Relaxed structures from a DFT study of the reaction H* + H* → H2(g) (recombinative desorption) at two neighbouring top atoms (Ge-H and Ge-H) on H-covered Si(111)

They can include metastable forms and reference structures, such as a clean host or a free molecule. Learned potentials proposed many of the starting structures, and made any amorphous part.

A slab (Ge2H18Si70), relaxed in r2SCAN+rVV10 with the first 27 atoms held:
90
Lattice="11.5311 0 0 -5.7655 9.9862 0 0 0 27.5" pbc="T T F"
H 0 0 6
H 3.844 0 6
H 7.687 0 6
H -1.922 3.329 6
H 1.922 3.329 6
H 5.765 3.329 6
H -3.844 6.657 6
H 0 6.657 6
H 3.844 6.657 6
Si 0 0 7.49
Si 3.844 0 7.49
Si 7.687 0 7.49
Si -1.922 3.329 7.49
Si 1.922 3.329 7.49
Si 5.765 3.329 7.49
Si -3.844 6.657 7.49
Si 0 6.657 7.49
Si 3.844 6.657 7.49
Si 0 2.219 8.275
Si 3.844 2.219 8.275
Si 7.687 2.219 8.275
Si -1.922 5.548 8.275
Si 1.922 5.548 8.275
Si 5.766 5.548 8.275
Si -3.844 8.877 8.275
Si 0 8.877 8.275
Si 3.844 8.877 8.275
Si 0 2.219 10.624
Si 3.845 2.219 10.624
Si 7.688 2.22 10.625
Si -1.922 5.548 10.625
Si 1.923 5.549 10.624
Si 5.766 5.549 10.623
Si -3.844 8.878 10.623
Si -0.001 8.877 10.625
Si 3.845 8.877 10.624
Si 1.923 1.109 11.41
Si 5.766 1.11 11.41
Si 9.61 1.11 11.411
Si 0.001 4.439 11.412
Si 3.844 4.438 11.41
Si 7.688 4.439 11.408
Si -1.921 7.767 11.408
Si 1.922 7.768 11.412
Si 5.766 7.767 11.407
Si 1.924 1.112 13.763
Si 5.767 1.11 13.763
Si 9.609 1.11 13.765
Si 0.001 4.438 13.767
Si 3.846 4.44 13.762
Si 7.686 4.439 13.761
Si -1.922 7.769 13.759
Si 1.922 7.769 13.766
Si 5.769 7.77 13.758
Si 0.003 0 14.548
Si 3.845 0.001 14.549
Si -1.923 3.33 14.549
Si 5.767 3.329 14.549
Si -3.843 6.658 14.548
Si -0.001 6.659 14.549
Si 3.848 6.659 14.548
Si 7.689 0.001 14.551
Si 1.924 3.329 14.55
Si 3.844 0.002 16.9
Si 7.689 0.001 16.904
Si 1.946 3.318 16.898
Si 5.766 3.331 16.901
Si 9.588 3.344 16.898
Si -3.843 6.659 16.9
Si -0.021 6.67 16.899
Si 3.868 6.672 16.898
Si 5.769 9.964 16.897
Ge -0.002 2.217 17.687
Si 3.855 2.215 17.669
Si 7.684 2.221 17.667
Si 5.773 5.549 17.666
Si -1.929 5.554 17.666
Ge 1.927 5.556 17.687
Si -3.839 8.873 17.667
Si -0.002 8.881 17.666
Si 3.848 8.879 17.667
H 0.002 2.215 19.226
H 3.85 2.216 19.165
H 7.686 2.226 19.162
H -1.929 5.554 19.162
H 1.932 5.558 19.226
H 5.772 5.551 19.162
H -3.842 8.873 19.162
H -0.003 8.879 19.162
H 3.853 8.876 19.163

A slab (Ge2H16Si70), relaxed in r2SCAN+rVV10 with the first 27 atoms held:
88
Lattice="11.5311 0 0 -5.7655 9.9862 0 0 0 27.5" pbc="T T F"
H 0 0 6
H 3.844 0 6
H 7.687 0 6
H -1.922 3.329 6
H 1.922 3.329 6
H 5.765 3.329 6
H -3.844 6.657 6
H 0 6.657 6
H 3.844 6.657 6
Si 0 0 7.49
Si 3.844 0 7.49
Si 7.687 0 7.49
Si -1.922 3.329 7.49
Si 1.922 3.329 7.49
Si 5.765 3.329 7.49
Si -3.844 6.657 7.49
Si 0 6.657 7.49
Si 3.844 6.657 7.49
Si 0 2.219 8.275
Si 3.844 2.219 8.275
Si 7.687 2.219 8.275
Si -1.922 5.548 8.275
Si 1.922 5.548 8.275
Si 5.766 5.548 8.275
Si -3.844 8.877 8.275
Si 0 8.877 8.275
Si 3.844 8.877 8.275
Si 0 2.22 10.627
Si 3.844 2.219 10.625
Si 7.688 2.218 10.624
Si -1.92 5.547 10.625
Si 1.921 5.548 10.627
Si 5.765 5.546 10.621
Si -3.842 8.878 10.62
Si 0.002 8.877 10.624
Si 3.843 8.877 10.625
Si 1.922 1.109 11.411
Si 5.767 1.109 11.411
Si 9.611 1.109 11.414
Si 0.002 4.438 11.419
Si 3.844 4.438 11.411
Si 7.687 4.437 11.405
Si -1.921 7.768 11.405
Si 1.923 7.766 11.414
Si 5.768 7.766 11.398
Si 5.772 7.764 13.746
Si 1.922 1.108 13.765
Si 5.767 1.109 13.764
Si 9.611 1.108 13.77
Si 0 4.439 13.778
Si 3.846 4.439 13.766
Si 7.685 4.438 13.756
Si -1.923 7.769 13.755
Si 1.924 7.766 13.77
Si 5.767 3.328 14.548
Si -3.841 6.656 14.54
Si 3.853 6.659 14.543
Si -1.92 9.985 14.547
Si 5.768 9.978 14.543
Si 7.689 -0.001 14.553
Si 1.924 3.327 14.555
Si 9.605 3.329 14.55
Si -0.003 6.662 14.551
Si 1.952 3.311 16.92
Si 5.769 3.328 16.898
Si 9.586 3.341 16.909
Si -3.839 6.655 16.89
Si -0.022 6.671 16.906
Si 3.878 6.671 16.899
Si 5.771 9.949 16.899
Si -1.919 9.984 16.898
Si 1.926 9.984 16.905
Ge -0.001 2.203 17.649
Ge 1.934 5.557 17.646
Si 3.864 2.207 17.672
Si 7.682 2.216 17.669
Si 5.781 5.545 17.663
Si -1.93 5.553 17.669
Si -3.834 8.865 17.663
Si 0 8.882 17.668
Si 3.848 8.874 17.67
H 3.874 2.202 19.167
H 7.675 2.219 19.164
H 5.786 5.549 19.159
H -1.942 5.562 19.164
H -3.834 8.858 19.158
H -0.006 8.885 19.163
H 3.853 8.871 19.165
